Relaxed structures: P4/mmm TiAlN2(001) [rock salt (100)] on I41/amd TbPO4(110)

10 cells of TiAlN2(001) on 3 of TbPO4(110), with [010] along [001]; the film is strained by +3.3% and −0.1% in the plane and −0.8% along its normal. The learned potential PET-MAD placed the film on the substrate, for up to three pairs of terminations. DFT then relaxed up to 6 Å on each side of the interface, with the rest of the substrate held and the rest of the film rigid, and the same atoms of each slab alone.

The interface (30 Al, 60 N, 96 O, 24 P, 24 Tb and 30 Ti atoms), relaxed in r2SCAN+rVV10:
264
Lattice="3.1848 5.132 0 -13.9971 5.132 0 0 0 44.8" pbc="T T F"
O -1.213 1.258 6.767
O -7.044 3.864 6.756
O -1.316 3.864 6.756
O -9.483 6.39 6.767
O -3.756 6.39 6.767
O -9.586 8.996 6.756
P -1.271 2.564 7.559
P -9.54 7.696 7.559
P -3.813 7.696 7.559
Tb -11.137 5.13 7.763
Tb -5.41 5.13 7.763
Tb 0.318 5.13 7.763
O -2.55 2.287 8.45
O -10.82 7.419 8.45
O -5.092 7.419 8.45
O -5.729 2.847 8.461
O -0.001 2.847 8.461
O -8.271 7.979 8.461
O -9.517 4.786 9.268
O -3.789 4.786 9.268
O 1.938 4.786 9.268
O -12.756 5.481 9.263
O -7.029 5.481 9.263
O -1.302 5.481 9.263
P -0.001 0.001 10.108
Tb -4.135 2.566 10.079
Tb 1.592 2.566 10.079
P -8.271 5.133 10.108
P -2.544 5.133 10.108
Tb -6.677 7.698 10.079
O -0.206 1.265 10.957
O -8.062 3.867 10.953
O -2.335 3.866 10.953
O -8.476 6.397 10.957
O -2.749 6.397 10.957
O -10.605 8.998 10.953
O -3.074 1.263 11.664
O -5.196 3.868 11.664
O 0.532 3.868 11.664
O -11.344 6.395 11.664
O -5.616 6.395 11.664
O -7.738 9 11.664
Tb -6.999 2.566 12.52
Tb -1.271 2.566 12.52
P -11.133 5.132 12.52
P -5.406 5.132 12.52
P 0.321 5.132 12.52
Tb -9.541 7.698 12.52
O -12.361 4.769 13.372
O -6.634 4.769 13.372
O -0.907 4.769 13.372
O -9.906 5.495 13.372
O -4.179 5.495 13.372
O 1.549 5.495 13.372
O -5.362 2.203 14.101
O 0.365 2.203 14.101
O -2.907 2.929 14.101
O -7.905 7.335 14.101
O -11.177 8.061 14.101
O -5.45 8.061 14.101
Tb 0 0 14.953
P -4.135 2.566 14.953
P 1.592 2.566 14.953
Tb -8.27 5.132 14.953
Tb -2.542 5.132 14.953
P -6.677 7.698 14.953
O -10.082 3.827 15.805
O -4.355 3.827 15.805
O 1.372 3.827 15.805
O -12.185 6.437 15.805
O -6.457 6.437 15.805
O -0.73 6.437 15.805
O -1.051 1.305 16.534
O -7.219 3.827 16.534
O -1.491 3.827 16.534
O -9.321 6.437 16.534
O -3.594 6.437 16.534
O -9.761 8.959 16.534
P -6.999 2.566 17.386
P -1.271 2.566 17.386
Tb -11.133 5.132 17.386
Tb -5.406 5.132 17.386
Tb 0.321 5.132 17.386
P -9.541 7.698 17.386
O -2.499 2.203 18.238
O -5.771 2.929 18.238
O -0.044 2.929 18.238
O -10.769 7.335 18.238
O -5.041 7.335 18.238
O -8.313 8.061 18.238
O -9.497 4.769 18.968
O -3.77 4.769 18.968
O 1.957 4.769 18.968
O -12.77 5.495 18.968
O -7.042 5.495 18.968
O -1.315 5.495 18.968
P 0 0 19.819
Tb -4.135 2.566 19.819
Tb 1.592 2.566 19.819
P -8.27 5.132 19.819
P -2.542 5.132 19.819
Tb -6.677 7.698 19.819
O -10.588 8.991 20.639
O -0.208 1.257 20.685
O -8.047 3.87 20.683
O -2.313 3.868 20.672
O -8.487 6.4 20.651
O -2.771 6.395 20.679
O -11.344 6.388 21.343
O -3.055 1.272 21.443
O -7.707 9.002 21.378
O -5.184 3.861 21.498
O 0.608 3.887 21.463
O -5.673 6.382 21.508
P -11.135 5.139 22.212
Tb -9.55 7.71 22.16
Tb -1.208 2.583 22.272
P 0.368 5.154 22.321
Tb -3.834 7.682 22.299
P -5.442 5.114 22.369
O -12.383 4.782 23.027
O -0.886 4.767 23.14
O -9.916 5.512 23.069
O -6.666 4.704 23.22
O -4.212 5.516 23.223
O 1.581 5.555 23.192
O -7.981 7.184 23.695
O -11.108 8.219 23.656
O -2.873 2.973 23.809
O -5.345 2.075 23.885
O -5.534 8.102 23.934
O 0.407 2.361 23.99
P -4.072 2.49 24.648
P -12.189 7.731 24.636
P -6.86 7.688 24.606
Tb -8.501 5.138 24.791
Tb -2.516 5.076 24.785
Tb -13.791 5.226 24.771
O -11.858 6.378 25.232
O -10.514 3.856 25.283
O -0.508 6.334 25.419
O -4.381 3.752 25.474
O -6.653 6.462 25.515
O 1.829 3.78 25.64
Al -11.06 4.308 27.087
N -9.289 5.167 27.245
Al 0.239 6.132 27.206
N -1.143 1.644 27.294
N -2.689 4.85 27.299
N -9.854 9.794 27.267
Al -4.458 4.037 27.35
Al -6.358 6.425 27.374
Al 2.225 3.904 27.561
N -6.271 4.56 27.631
N -4.643 7.132 27.573
Al -1.369 3.49 27.725
N 0.323 4.308 27.714
N -7.734 7.696 27.694
Al 0.765 1.338 27.814
N -4.243 2.249 27.77
Al -9.521 7.02 27.772
N -11.428 7.234 27.783
Al -8.009 3.842 27.851
Al -2.825 6.708 27.88
Ti -1.433 1.083 29.823
N 0.624 1.552 29.788
Ti -3.882 2.51 29.823
N -1.815 3.121 29.757
N -8.409 3.607 29.824
Ti -11.347 7.114 29.849
Ti -7.353 8.135 29.791
Ti -9.738 9.669 29.826
Ti 0.231 3.775 29.856
N 2.232 4.132 29.855
Ti -6.285 4.202 29.873
N -4.33 4.604 29.936
N -10.93 5.067 29.948
Ti -2.35 5.077 29.934
Ti -4.824 6.675 29.856
N -2.78 7.179 29.892
N -9.362 7.621 29.891
Ti -8.902 5.583 29.955
N -6.836 6.146 30.002
N -0.282 5.681 30.07
N -1.375 1.071 31.912
Al 0.616 1.549 31.901
Al -1.842 3.08 31.939
Al -8.421 3.577 31.924
N 0.186 3.591 31.942
Al 2.223 4.108 31.916
Al -10.934 5.078 31.941
N -4.78 6.699 31.94
N -11.367 7.175 31.947
Al -2.771 7.194 31.916
Al -9.333 7.676 31.939
N -7.289 8.189 31.939
N -9.776 9.733 31.923
N -3.893 2.575 31.953
N -6.381 4.099 31.952
Al -4.342 4.589 31.955
N -2.331 5.111 31.96
N -8.887 5.614 31.963
Al -0.267 5.679 31.981
Al -6.82 6.175 31.96
Ti -1.424 1.023 34.014
N 0.613 1.536 34.014
Ti -3.905 2.563 34.014
N -1.869 3.076 34.014
N -8.423 3.589 34.014
Ti 0.168 3.589 34.014
Ti -6.386 4.102 34.014
N 2.205 4.102 34.014
N -4.349 4.615 34.014
N -10.904 5.129 34.014
Ti -2.313 5.129 34.014
Ti -8.867 5.642 34.014
N -0.276 5.642 34.014
N -6.83 6.155 34.014
Ti -4.794 6.668 34.014
Ti -11.348 7.181 34.014
N -2.757 7.181 34.014
N -9.311 7.695 34.014
Ti -7.275 8.208 34.014
Ti -9.756 9.748 34.014
N -1.426 1.023 36.072
Al 0.614 1.537 36.073
N -3.907 2.562 36.072
Al -1.867 3.077 36.073
Al -8.421 3.59 36.073
N 0.167 3.589 36.072
N -6.388 4.102 36.072
Al 2.206 4.103 36.073
Al -4.348 4.616 36.073
Al -10.902 5.129 36.073
N -2.314 5.128 36.072
N -8.869 5.642 36.072
Al -0.275 5.643 36.073
Al -6.829 6.156 36.073
N -4.795 6.668 36.072
N -11.349 7.181 36.072
Al -2.756 7.182 36.073
Al -9.31 7.695 36.073
N -7.276 8.208 36.072
N -9.757 9.747 36.072
Ti -1.427 1.022 38.06
N 0.609 1.537 38.098
Ti -3.908 2.562 38.06
N -1.872 3.076 38.098
N -8.426 3.589 38.098
Ti 0.165 3.588 38.06
Ti -6.389 4.101 38.06
N 2.201 4.103 38.098
N -4.353 4.616 38.098
N -10.907 5.129 38.098
Ti -2.316 5.128 38.06
Ti -8.87 5.641 38.06
N -0.28 5.642 38.098
N -6.834 6.155 38.098
Ti -4.797 6.667 38.06
Ti -11.351 7.181 38.06
N -2.761 7.182 38.098
N -9.315 7.695 38.098
Ti -7.278 8.207 38.06
Ti -9.759 9.747 38.06

The strained slab of P4/mmm TiAlN2(001) [rock salt (100)] alone (30 Al, 60 N and 30 Ti atoms), relaxed in r2SCAN+rVV10:
120
Lattice="3.1848 5.132 0 -13.9971 5.132 0 0 0 24" pbc="T T F"
Al -4.88 3.137 6.48
N -3.189 3.849 6.458
Al -11.154 4.109 6.524
N -9.446 4.83 6.54
Al -3.288 5.703 6.48
N -1.597 6.415 6.458
Al -9.562 6.675 6.525
N -7.854 7.396 6.54
N -6.369 4.233 6.711
N -12.789 4.976 6.712
N -4.777 6.799 6.711
N -11.196 7.541 6.712
N -1.513 0.925 6.778
N 0.079 3.491 6.778
Al 1.049 1.737 6.89
Al -1.674 2.836 6.854
Al -8.091 3.549 6.881
Al 2.641 4.303 6.89
Al -0.081 5.402 6.855
Al -6.499 6.115 6.881
N 0.764 1.569 8.947
N -8.294 3.556 8.94
Ti -6.164 4.047 8.931
N 2.356 4.135 8.947
N -6.701 6.122 8.94
Ti -4.571 6.613 8.931
Ti -11.109 7.196 8.941
Ti -9.517 9.762 8.941
Ti -1.324 1.009 8.969
Ti -3.828 2.582 9.026
N -1.761 3.053 8.975
Ti 0.269 3.575 8.969
Ti -2.235 5.148 9.026
Ti -8.831 5.609 8.987
N -0.169 5.619 8.975
Ti -7.238 8.175 8.987
N -4.23 4.615 9.149
N -10.769 5.131 9.136
N -2.638 7.181 9.149
N -9.176 7.697 9.136
N -1.299 1.017 11.044
Al 0.767 1.548 11.025
Al -1.747 3.058 11.05
Al -8.293 3.569 11.01
N 0.294 3.583 11.044
Al 2.36 4.114 11.025
Al -0.155 5.624 11.05
Al -6.701 6.135 11.01
N -3.766 2.541 11.063
N -6.279 4.109 11.062
Al -4.245 4.628 11.091
Al -10.783 5.127 11.081
N -2.173 5.107 11.063
N -8.73 5.618 11.052
N -4.687 6.676 11.062
N -11.23 7.218 11.057
Al -2.653 7.194 11.091
Al -9.19 7.693 11.081
N -7.137 8.184 11.052
N -9.638 9.784 11.057
Ti -1.3 1.023 13.128
N 0.737 1.536 13.128
Ti -3.781 2.563 13.128
N -1.744 3.076 13.128
N -8.299 3.589 13.128
Ti 0.292 3.589 13.128
Ti -6.262 4.102 13.128
N 2.329 4.102 13.128
N -4.225 4.616 13.128
N -10.78 5.129 13.128
Ti -2.189 5.129 13.128
Ti -8.743 5.642 13.128
N -0.152 5.642 13.128
N -6.706 6.155 13.128
Ti -4.67 6.668 13.128
Ti -11.224 7.182 13.128
N -2.633 7.182 13.128
N -9.187 7.695 13.128
Ti -7.151 8.208 13.128
Ti -9.632 9.748 13.128
N -1.302 1.023 15.186
Al 0.738 1.537 15.186
N -3.783 2.562 15.186
Al -1.743 3.077 15.186
Al -8.297 3.59 15.186
N 0.291 3.589 15.186
N -6.264 4.102 15.186
Al 2.33 4.103 15.186
Al -4.224 4.616 15.186
Al -10.778 5.13 15.186
N -2.19 5.128 15.186
N -8.745 5.642 15.186
Al -0.151 5.643 15.186
Al -6.705 6.156 15.186
N -4.671 6.668 15.186
N -11.225 7.181 15.186
Al -2.632 7.182 15.186
Al -9.186 7.696 15.186
N -7.152 8.208 15.186
N -9.633 9.747 15.186
Ti -1.303 1.022 17.173
N 0.733 1.537 17.211
Ti -3.784 2.562 17.173
N -1.748 3.076 17.211
N -8.302 3.59 17.211
Ti 0.289 3.588 17.173
Ti -6.265 4.102 17.173
N 2.325 4.103 17.211
N -4.229 4.616 17.211
N -10.783 5.129 17.211
Ti -2.192 5.128 17.173
Ti -8.746 5.641 17.173
N -0.156 5.642 17.211
N -6.71 6.155 17.211
Ti -4.673 6.668 17.173
Ti -11.227 7.181 17.173
N -2.637 7.182 17.211
N -9.191 7.695 17.211
Ti -7.154 8.207 17.173
Ti -9.635 9.747 17.173

The interface (30 Al, 60 N, 96 O, 24 P, 24 Tb and 30 Ti atoms), relaxed in r2SCAN+rVV10:
264
Lattice="3.1848 5.132 0 -13.9971 5.132 0 0 0 44.8" pbc="T T F"
O -1.213 1.258 6.723
O -7.044 3.864 6.712
O -1.316 3.864 6.712
O -9.483 6.39 6.723
O -3.756 6.39 6.723
O -9.586 8.996 6.712
P -1.271 2.564 7.515
P -9.54 7.696 7.515
P -3.813 7.696 7.515
Tb -11.137 5.13 7.718
Tb -5.41 5.13 7.718
Tb 0.318 5.13 7.718
O -2.55 2.287 8.405
O -5.729 2.847 8.417
O -0.001 2.847 8.417
O -10.82 7.419 8.405
O -5.092 7.419 8.405
O -8.271 7.979 8.417
O -9.517 4.786 9.224
O -3.789 4.786 9.224
O 1.938 4.786 9.224
O -12.756 5.481 9.219
O -7.029 5.481 9.219
O -1.302 5.481 9.219
Tb -4.135 2.566 10.035
Tb 1.592 2.566 10.035
Tb -6.677 7.698 10.035
P -0.001 0.001 10.064
P -8.271 5.133 10.064
P -2.544 5.133 10.064
O -0.206 1.265 10.912
O -8.062 3.867 10.909
O -2.335 3.866 10.909
O -8.476 6.397 10.912
O -2.749 6.397 10.912
O -10.605 8.998 10.909
O -3.074 1.263 11.619
O -5.196 3.868 11.62
O 0.532 3.868 11.62
O -11.344 6.395 11.619
O -5.616 6.395 11.619
O -7.738 9 11.62
Tb -6.999 2.566 12.476
Tb -1.271 2.566 12.476
P -11.133 5.132 12.476
P -5.406 5.132 12.476
P 0.321 5.132 12.476
Tb -9.541 7.698 12.476
O -12.361 4.769 13.327
O -6.634 4.769 13.327
O -0.907 4.769 13.327
O -9.906 5.495 13.327
O -4.179 5.495 13.327
O 1.549 5.495 13.327
O -5.362 2.203 14.057
O 0.365 2.203 14.057
O -2.907 2.929 14.057
O -7.905 7.335 14.057
O -11.177 8.061 14.057
O -5.45 8.061 14.057
Tb 0 0 14.909
P -4.135 2.566 14.909
P 1.592 2.566 14.909
Tb -8.27 5.132 14.909
Tb -2.542 5.132 14.909
P -6.677 7.698 14.909
O -10.082 3.827 15.76
O -4.355 3.827 15.76
O 1.372 3.827 15.76
O -12.185 6.437 15.76
O -6.457 6.437 15.76
O -0.73 6.437 15.76
O -1.051 1.305 16.49
O -7.219 3.827 16.49
O -1.491 3.827 16.49
O -9.321 6.437 16.49
O -3.594 6.437 16.49
O -9.761 8.959 16.49
P -6.999 2.566 17.342
P -1.271 2.566 17.342
Tb -11.133 5.132 17.342
Tb -5.406 5.132 17.342
Tb 0.321 5.132 17.342
P -9.541 7.698 17.342
O -2.499 2.203 18.194
O -5.771 2.929 18.194
O -0.044 2.929 18.194
O -10.769 7.335 18.194
O -5.041 7.335 18.194
O -8.313 8.061 18.194
O -9.497 4.769 18.923
O -3.77 4.769 18.923
O 1.957 4.769 18.923
O -12.77 5.495 18.923
O -7.042 5.495 18.923
O -1.315 5.495 18.923
P 0 0 19.775
Tb -4.135 2.566 19.775
Tb 1.592 2.566 19.775
P -8.27 5.132 19.775
P -2.542 5.132 19.775
Tb -6.677 7.698 19.775
O -0.217 1.263 20.628
O -8.05 3.873 20.637
O -2.323 3.863 20.616
O -8.49 6.402 20.615
O -2.763 6.391 20.636
O -10.596 9.001 20.628
O 0.538 3.886 21.345
O -11.353 6.382 21.345
O -3.088 1.276 21.363
O -5.177 3.867 21.43
O -5.634 6.395 21.429
O -7.728 8.992 21.358
Tb -1.278 2.586 22.188
P -11.125 5.126 22.206
P 0.312 5.14 22.209
Tb -9.537 7.682 22.185
P -5.405 5.132 22.292
Tb -3.813 7.696 22.271
O -9.89 5.489 23.046
O -12.363 4.768 23.055
O -6.643 4.76 23.14
O -0.921 4.777 23.052
O -4.168 5.504 23.14
O 1.553 5.498 23.054
O 0.333 2.302 23.785
O -2.85 2.93 23.812
O -7.963 7.34 23.801
O -11.14 7.965 23.794
O -5.357 2.182 23.884
O -5.455 8.075 23.878
Tb 0.001 0.002 24.573
P 1.592 2.568 24.646
P -4.068 2.52 24.681
Tb -2.48 5.097 24.744
Tb -8.332 5.171 24.728
P -6.747 7.75 24.674
O -10.191 3.931 25.424
O -0.612 6.342 25.434
O -4.263 3.793 25.528
O 1.564 3.847 25.502
O -12.383 6.424 25.507
O -6.571 6.481 25.533
N -2.177 4.905 27.478
N -8.709 5.418 27.482
N -1.291 0.816 27.619
Ti 2.281 3.875 27.636
Ti -4.23 4.354 27.638
Ti -10.73 4.854 27.622
Ti -0.153 5.47 27.615
Ti -6.651 5.965 27.642
Ti -13.166 6.445 27.635
N -9.595 9.503 27.611
Ti -1.699 2.835 27.701
Ti -8.289 3.331 27.718
N -6.227 3.874 27.732
N -4.656 6.447 27.739
Ti -2.606 6.993 27.718
Ti -9.184 7.483 27.706
N 0.3 3.357 27.78
N -11.182 6.965 27.787
N -3.759 2.352 27.855
N -7.128 7.968 27.854
Al -1.263 0.781 29.69
N 0.742 1.279 29.711
N -1.711 2.878 29.724
N -8.248 3.412 29.733
Al 0.312 3.375 29.724
Al -6.245 3.908 29.727
N 2.369 3.911 29.712
N -4.179 4.414 29.724
N -10.739 4.912 29.703
Al -2.168 4.906 29.72
Al -8.715 5.415 29.722
N -0.147 5.408 29.702
N -6.706 5.906 29.726
Al -4.639 6.413 29.729
Al -11.199 6.949 29.728
N -2.636 6.91 29.733
N -9.172 7.446 29.725
Al -9.623 9.54 29.691
Al -3.747 2.341 29.763
Al -7.139 7.98 29.764
N -1.28 0.8 31.796
Ti 0.758 1.303 31.784
N -3.757 2.338 31.795
Ti -1.712 2.85 31.797
Ti -8.27 3.368 31.793
N 0.32 3.364 31.793
N -6.234 3.878 31.802
Ti 2.353 3.888 31.784
Ti -4.201 4.395 31.797
Ti -10.758 4.906 31.787
N -2.163 4.902 31.813
N -8.722 5.42 31.813
Ti -0.128 5.416 31.787
Ti -6.684 5.927 31.798
N -4.652 6.444 31.802
N -11.205 6.958 31.793
Ti -2.616 6.955 31.794
Ti -9.173 7.473 31.797
N -7.128 7.983 31.795
N -9.606 9.522 31.796
Al -1.277 0.799 33.864
N 0.759 1.312 33.864
Al -3.758 2.339 33.864
N -1.722 2.852 33.864
N -8.276 3.365 33.864
Al 0.315 3.365 33.864
Al -6.239 3.878 33.864
N 2.352 3.878 33.864
N -4.203 4.391 33.864
N -10.757 4.905 33.864
Al -2.166 4.905 33.864
Al -8.72 5.418 33.864
N -0.129 5.418 33.864
N -6.683 5.931 33.864
Al -4.647 6.444 33.864
Al -11.201 6.957 33.864
N -2.61 6.957 33.864
N -9.164 7.471 33.864
Al -7.128 7.984 33.864
Al -9.609 9.524 33.864
N -1.278 0.799 35.917
Ti 0.76 1.312 35.927
N -3.759 2.339 35.917
Ti -1.721 2.852 35.927
Ti -8.276 3.365 35.927
N 0.314 3.365 35.917
N -6.24 3.878 35.917
Ti 2.352 3.878 35.927
Ti -4.202 4.391 35.927
Ti -10.756 4.905 35.927
N -2.167 4.905 35.917
N -8.721 5.418 35.917
Ti -0.129 5.418 35.927
Ti -6.683 5.931 35.927
N -4.647 6.444 35.917
N -11.202 6.957 35.917
Ti -2.61 6.957 35.927
Ti -9.164 7.471 35.927
N -7.128 7.984 35.917
N -9.609 9.523 35.917
Al -1.275 0.803 37.97
Al -3.756 2.342 37.97
Al 0.318 3.369 37.97
Al -6.237 3.882 37.97
Al -2.163 4.908 37.97
Al -8.718 5.421 37.97
Al -4.644 6.448 37.97
Al -11.199 6.961 37.97
Al -7.125 7.987 37.97
Al -9.606 9.527 37.97
N 0.754 1.313 38.057
N -1.727 2.853 38.057
N -8.281 3.366 38.057
N 2.346 3.879 38.057
N -4.208 4.393 38.057
N -10.762 4.906 38.057
N -0.135 5.419 38.057
N -6.689 5.932 38.057
N -2.616 6.958 38.057
N -9.17 7.472 38.057

The strained slab of P4/mmm TiAlN2(001) [rock salt (100)] alone (30 Al, 60 N and 30 Ti atoms), relaxed in r2SCAN+rVV10:
120
Lattice="3.1848 5.132 0 -13.9971 5.132 0 0 0 24" pbc="T T F"
N -1.282 0.807 6.799
Ti 0.755 1.32 6.833
N -3.763 2.347 6.799
Ti -1.726 2.86 6.833
Ti -8.281 3.373 6.833
N 0.31 3.373 6.799
N -6.244 3.886 6.799
Ti 2.347 3.886 6.833
Ti -4.207 4.399 6.833
Ti -10.761 4.912 6.833
N -2.171 4.913 6.799
N -8.725 5.426 6.798
Ti -0.134 5.426 6.833
Ti -6.689 5.939 6.833
N -4.652 6.452 6.799
N -11.206 6.966 6.799
Ti -2.615 6.965 6.833
Ti -9.17 7.479 6.833
N -7.133 7.992 6.799
N -9.614 9.531 6.799
Al -1.282 0.808 8.845
N 0.755 1.319 8.835
Al -3.763 2.346 8.845
N -1.727 2.86 8.835
N -8.281 3.372 8.835
Al 0.311 3.373 8.845
Al -6.244 3.887 8.845
N 2.346 3.887 8.835
N -4.207 4.399 8.835
N -10.762 4.913 8.835
Al -2.171 4.913 8.845
Al -8.725 5.426 8.845
N -0.134 5.425 8.835
N -6.689 5.939 8.835
Al -4.651 6.452 8.845
Al -11.206 6.966 8.845
N -2.616 6.966 8.835
N -9.17 7.478 8.835
Al -7.132 7.992 8.845
Al -9.613 9.531 8.845
N -1.282 0.807 10.907
Ti 0.755 1.32 10.909
N -3.763 2.346 10.907
Ti -1.726 2.86 10.909
Ti -8.281 3.373 10.909
N 0.31 3.373 10.907
N -6.244 3.886 10.907
Ti 2.347 3.886 10.909
Ti -4.207 4.399 10.909
Ti -10.761 4.912 10.909
N -2.171 4.912 10.907
N -8.725 5.426 10.907
Ti -0.134 5.426 10.909
Ti -6.688 5.939 10.909
N -4.652 6.452 10.907
N -11.206 6.965 10.907
Ti -2.615 6.965 10.909
Ti -9.169 7.478 10.909
N -7.133 7.992 10.907
N -9.614 9.531 10.907
Al -1.282 0.807 12.977
N 0.755 1.32 12.977
Al -3.763 2.346 12.977
N -1.726 2.859 12.977
N -8.28 3.373 12.977
Al 0.311 3.373 12.977
Al -6.244 3.886 12.977
N 2.347 3.886 12.977
N -4.207 4.399 12.977
N -10.761 4.912 12.977
Al -2.171 4.912 12.977
Al -8.725 5.425 12.977
N -0.134 5.425 12.977
N -6.688 5.939 12.977
Al -4.651 6.452 12.977
Al -11.206 6.965 12.977
N -2.615 6.965 12.977
N -9.169 7.478 12.977
Al -7.132 7.991 12.977
Al -9.613 9.531 12.977
N -1.283 0.806 15.029
Ti 0.755 1.32 15.04
N -3.764 2.346 15.029
Ti -1.726 2.859 15.04
Ti -8.28 3.373 15.04
N 0.31 3.373 15.029
N -6.245 3.886 15.029
Ti 2.347 3.886 15.04
Ti -4.207 4.399 15.04
Ti -10.761 4.912 15.04
N -2.171 4.912 15.029
N -8.726 5.425 15.029
Ti -0.133 5.425 15.04
Ti -6.688 5.939 15.04
N -4.652 6.452 15.029
N -11.206 6.965 15.029
Ti -2.614 6.965 15.04
Ti -9.169 7.478 15.04
N -7.133 7.991 15.029
N -9.614 9.531 15.029
Al -1.28 0.81 17.083
Al -3.76 2.35 17.083
Al 0.313 3.376 17.083
Al -6.241 3.889 17.083
Al -2.168 4.916 17.083
Al -8.722 5.429 17.083
Al -4.649 6.455 17.083
Al -11.203 6.968 17.083
Al -7.13 7.995 17.083
Al -9.611 9.534 17.083
N 0.749 1.321 17.17
N -1.732 2.86 17.17
N -8.286 3.374 17.17
N 2.342 3.887 17.17
N -4.213 4.4 17.17
N -10.767 4.913 17.17
N -0.139 5.426 17.17
N -6.694 5.94 17.17
N -2.62 6.966 17.17
N -9.175 7.479 17.17
